Relaxed point defects in Zn8TeSe4S3 (P3m1)

Each is one defect in a periodic cell, named by the atoms that it adds and removes. Nearby atoms may have rearranged, and its site needn't be the most stable one. Unless it was free, the lattice is the bulk crystal's, which may come from another functional.

Zn in place of one Te atom (S21Se28Te6Zn57, charge +1, atomic moments summing to 0.5 μB), loosely relaxed in r2SCAN:
112
Lattice="-7.9374 -6.874 0 -9.9217 3.437 0 -1.9843 3.437 -26.0728" pbc="T T T"
Zn -13.88 -1.146 -26.07
Zn -15.914 2.298 -26.067
Zn -3.949 2.301 -26.069
Zn -9.926 5.734 -26.061
Zn -9.859 -0.941 -23.799
Te -13.691 -1.273 -23.414
Te -12.003 2.124 -23.448
Te -8.025 2.193 -23.449
Te -16.077 2.319 -23.399
Te -3.841 2.371 -23.412
Te -9.861 5.824 -23.403
Zn -11.803 4.467 -22.383
Zn -11.483 -2.166 -22.265
Zn -14.102 1.035 -22.343
Zn -5.892 1.226 -22.332
Zn -7.866 4.539 -22.323
Zn -8.292 -2.181 -22.239
Zn -9.998 1.153 -22.177
Se -11.872 -2.286 -19.873
Se -7.978 -2.292 -19.853
Se -13.925 1.13 -19.914
Se -5.939 1.148 -19.905
Se -11.888 4.549 -19.939
Se -7.926 4.56 -19.902
Se -9.929 1.125 -19.812
Zn -17.865 -1.184 -19.039
Zn -13.893 -1.15 -19.03
Zn -5.962 -1.148 -19.03
Zn -11.954 2.283 -19.016
Zn -7.909 2.283 -19.001
Zn -3.938 2.271 -19.047
Zn -9.933 -1.178 -18.918
S -17.855 -1.163 -16.712
S -13.882 -1.157 -16.706
S -5.953 -1.152 -16.704
S -11.911 2.283 -16.696
S -7.935 2.282 -16.685
S -3.959 2.284 -16.717
S -9.919 -1.157 -16.626
Zn -15.865 -2.296 -15.995
Zn -11.91 -2.306 -15.968
Zn -7.92 -2.31 -15.975
Zn -13.893 1.141 -15.992
Zn -5.939 1.144 -15.995
Zn -9.921 1.151 -15.967
Zn -11.903 4.58 -15.992
Se -15.876 -2.294 -13.544
Se -11.915 -2.3 -13.523
Se -7.934 -2.296 -13.529
Se -13.896 1.141 -13.542
Se -9.922 1.148 -13.523
Se -5.949 1.142 -13.545
Se -1.981 1.138 -13.542
Zn -17.86 -1.156 -12.684
Zn -13.903 -1.153 -12.681
Zn -9.929 -1.153 -12.686
Zn -5.954 -1.149 -12.68
Zn -11.916 2.282 -12.682
Zn -7.931 2.286 -12.685
Zn -3.965 2.273 -12.684
S -7.935 2.289 -10.35
S -7.938 -4.588 -10.348
S -13.891 -1.153 -10.347
S -9.92 -1.15 -10.35
S -5.951 -1.148 -10.345
S -11.906 2.29 -10.347
S -3.969 2.286 -10.35
Zn -15.874 -2.291 -9.652
Zn -11.9 -2.293 -9.658
Zn -7.931 -2.293 -9.652
Zn -13.884 1.141 -9.663
Zn -9.92 1.148 -9.662
Zn -5.954 1.149 -9.651
Zn -1.986 1.149 -9.648
Se -15.878 -2.294 -7.186
Se -11.912 -2.291 -7.194
Se -7.94 -2.286 -7.184
Se -13.888 1.145 -7.196
Se -9.931 1.148 -7.196
Se -5.957 1.147 -7.189
Se -1.989 1.147 -7.184
Zn -7.94 -4.586 -6.353
Zn -13.895 -1.148 -6.353
Zn -9.938 -1.145 -6.356
Zn -5.946 -1.149 -6.356
Zn -7.95 2.278 -6.353
Zn -11.916 -4.583 -6.35
Zn -11.912 2.288 -6.347
S -11.913 -4.577 -4
S -7.935 -4.576 -4.004
S -13.888 -1.138 -4.001
S -9.939 -1.142 -4.005
S -5.942 -1.138 -4.003
S -11.901 2.285 -3.995
S -7.937 2.281 -4.002
Zn -9.923 -5.725 -3.363
Zn -15.866 -2.292 -3.362
Zn -7.939 -2.267 -3.38
Zn -11.916 -2.288 -3.313
Zn -3.96 -2.284 -3.314
Zn -9.916 1.146 -3.312
Zn -5.949 1.151 -3.312
Se -9.935 -5.734 -0.884
Se -15.875 -2.299 -0.88
Se -7.943 -2.242 -0.9
Se -11.94 -2.287 -0.822
Se -3.952 -2.281 -0.825
Se -9.914 1.148 -0.824
Se -5.95 1.163 -0.818
Zn -7.949 -4.557 -0.205
Zn -5.952 -1.144 -0.054
Zn -9.941 -1.157 -0.043

Zn in place of one Te atom (S21Se28Te6Zn57, charge -1, atomic moments summing to 0.6 μB), loosely relaxed in r2SCAN:
112
Lattice="-7.9374 -6.874 0 -9.9217 3.437 0 -1.9843 3.437 -26.0728" pbc="T T T"
Zn -11.923 2.255 -26.062
Zn -9.912 5.716 -26.065
Zn -13.844 -1.181 -25.993
Zn -15.955 2.249 -26.024
Zn -7.992 2.238 -26.022
Zn -3.959 2.298 -26.004
Zn -9.533 -0.898 -23.876
Te -13.597 -1.265 -23.353
Te -8.172 2.143 -23.378
Te -12.08 2.237 -23.431
Te -16.251 2.272 -23.379
Te -3.884 2.478 -23.384
Te -9.808 5.743 -23.42
Zn -14.177 1.069 -22.456
Zn -5.925 1.223 -22.465
Zn -7.795 4.499 -22.392
Zn -11.856 4.55 -22.445
Zn -11.116 -1.881 -22.253
Zn -8.549 -2.364 -22.157
Zn -10.248 0.761 -22.223
Se -13.92 1.146 -19.959
Se -5.94 1.157 -19.955
Se -11.895 4.577 -19.951
Se -11.878 -2.26 -19.867
Se -7.917 4.579 -19.924
Se -7.953 -2.291 -19.779
Se -9.939 1.148 -19.807
Zn -17.859 -1.181 -19.059
Zn -13.884 -1.132 -19.063
Zn -5.934 -1.127 -19.067
Zn -11.948 2.298 -19.065
Zn -7.912 2.29 -19.069
Zn -3.954 2.299 -19.096
Zn -9.938 -1.146 -18.93
S -17.853 -1.165 -16.701
S -13.888 -1.138 -16.704
S -5.943 -1.133 -16.706
S -11.916 2.296 -16.704
S -7.923 2.295 -16.706
S -3.959 2.291 -16.725
S -9.913 -1.147 -16.607
Zn -15.86 -2.29 -16.018
Zn -11.911 -2.293 -16.012
Zn -7.91 -2.302 -16.011
Zn -13.892 1.156 -16.014
Zn -9.914 1.168 -16.016
Zn -5.936 1.158 -16.018
Zn -11.905 4.584 -16.015
Se -15.871 -2.292 -13.544
Se -11.912 -2.294 -13.538
Se -7.932 -2.291 -13.536
Se -13.889 1.149 -13.543
Se -5.95 1.147 -13.545
Se -1.983 1.149 -13.543
Se -9.918 1.155 -13.541
Zn -17.857 -1.15 -12.69
Zn -13.896 -1.149 -12.689
Zn -9.927 -1.146 -12.695
Zn -5.954 -1.147 -12.685
Zn -11.906 2.291 -12.692
Zn -7.933 2.288 -12.688
Zn -3.967 2.283 -12.689
S -7.935 -4.588 -10.352
S -13.889 -1.151 -10.353
S -9.916 -1.149 -10.354
S -11.903 2.291 -10.355
S -7.932 2.29 -10.351
S -3.964 2.288 -10.353
S -5.947 -1.146 -10.35
Zn -11.899 -2.29 -9.656
Zn -13.881 1.143 -9.662
Zn -9.918 1.148 -9.658
Zn -15.87 -2.291 -9.644
Zn -7.926 -2.292 -9.65
Zn -1.983 1.148 -9.643
Zn -5.949 1.15 -9.649
Se -15.869 -2.302 -7.193
Se -11.908 -2.303 -7.205
Se -7.938 -2.286 -7.198
Se -13.89 1.142 -7.208
Se -9.927 1.145 -7.207
Se -5.946 1.138 -7.201
Se -1.994 1.138 -7.191
Zn -7.94 -4.59 -6.352
Zn -11.915 -4.588 -6.313
Zn -5.944 -1.155 -6.332
Zn -13.884 -1.149 -6.337
Zn -9.938 -1.149 -6.345
Zn -11.913 2.275 -6.326
Zn -7.938 2.264 -6.34
S -11.914 -4.583 -3.992
S -7.936 -4.59 -4.034
S -9.952 -1.152 -4.021
S -5.928 -1.152 -4.008
S -13.878 -1.144 -4.015
S -7.93 2.245 -4.019
S -11.903 2.267 -4.001
Zn -15.856 -2.32 -3.36
Zn -9.919 -5.739 -3.312
Zn -7.94 -2.268 -3.348
Zn -9.918 1.131 -3.266
Zn -11.921 -2.297 -3.25
Zn -3.96 -2.3 -3.245
Zn -5.939 1.129 -3.249
Se -15.864 -2.346 -0.953
Se -9.917 -5.748 -0.892
Se -7.968 -2.266 -0.939
Se -11.949 -2.315 -0.793
Se -3.975 -2.306 -0.784
Se -9.928 1.13 -0.812
Se -5.922 1.117 -0.79
Zn -7.921 -4.595 -0.053
